Relaxed crystal structures

RhAuBi4 (P4/mmm), relaxed in r2SCAN+rVV10:
{"group": "P4/mmm", "cell": {"a": 4.793, "c": 6.881}, "sites": [["Rh", "1a", 0, 0, 0], ["Au", "1d", 0.5, 0.5, 0.5], ["Bi", "4i", 0, 0.5, 0.2361]]}

RhAuBi4 (P21/c), relaxed in r2SCAN+rVV10:
{"group": "P2_1/c", "cell": {"a": 6.785, "b": 6.766, "c": 6.769, "beta": 89.45}, "sites": [["Rh", "2a", 0, 0, 0], ["Au", "2d", 0.5, 0, 0.5], ["Bi", "4e", 0.3589, 0.3758, 0.3804], ["Bi", "4e", 0.884, 0.1349, 0.6377]]}

RbRhBi3 (P21/m), relaxed in r2SCAN+rVV10:
{"group": "P2_1/m", "cell": {"a": 8.766, "b": 4.409, "c": 8.922, "beta": 109.59}, "sites": [["Rb", "2e", 0.2182, 0.25, 0.4093], ["Rh", "2e", 0.3867, 0.25, 0.9818], ["Bi", "2e", 0.0572, 0.25, 0.9059], ["Bi", "2e", 0.6004, 0.25, 0.8194], ["Bi", "2e", 0.6986, 0.25, 0.2287]]}

RbRhBi3 (I4mm), relaxed in r2SCAN+rVV10:
{"group": "I4mm", "cell": {"a": 5.139, "c": 11.123}, "sites": [["Rb", "2a", 0, 0, 0], ["Rh", "2a", 0, 0, 0.6635], ["Bi", "2a", 0, 0, 0.4236], ["Bi", "4b", 0, 0.5, 0.2484]]}

Ho5Pt2Bi (I4/mcm), relaxed in r2SCAN+rVV10:
{"group": "I4/mcm", "cell": {"a": 7.727, "c": 13.428}, "sites": [["Ho", "4c", 0, 0, 0], ["Ho", "16l", 0.1551, 0.6551, 0.1368], ["Pt", "8h", 0.3605, 0.8605, 0], ["Bi", "4a", 0, 0, 0.25]]}

Pr5Pd2Bi (I4/mcm), relaxed in r2SCAN+rVV10:
{"group": "I4/mcm", "cell": {"a": 8.199, "c": 13.741}, "sites": [["Pr", "4c", 0, 0, 0], ["Pr", "16l", 0.1547, 0.6547, 0.1406], ["Pd", "8h", 0.3664, 0.8664, 0], ["Bi", "4a", 0, 0, 0.25]]}

Nb3Bi (Pm-3n), relaxed in r2SCAN+rVV10:
{"group": "Pm-3n", "cell": {"a": 5.337}, "sites": [["Nb", "6c", 0.25, 0, 0.5], ["Bi", "2a", 0, 0, 0]]}
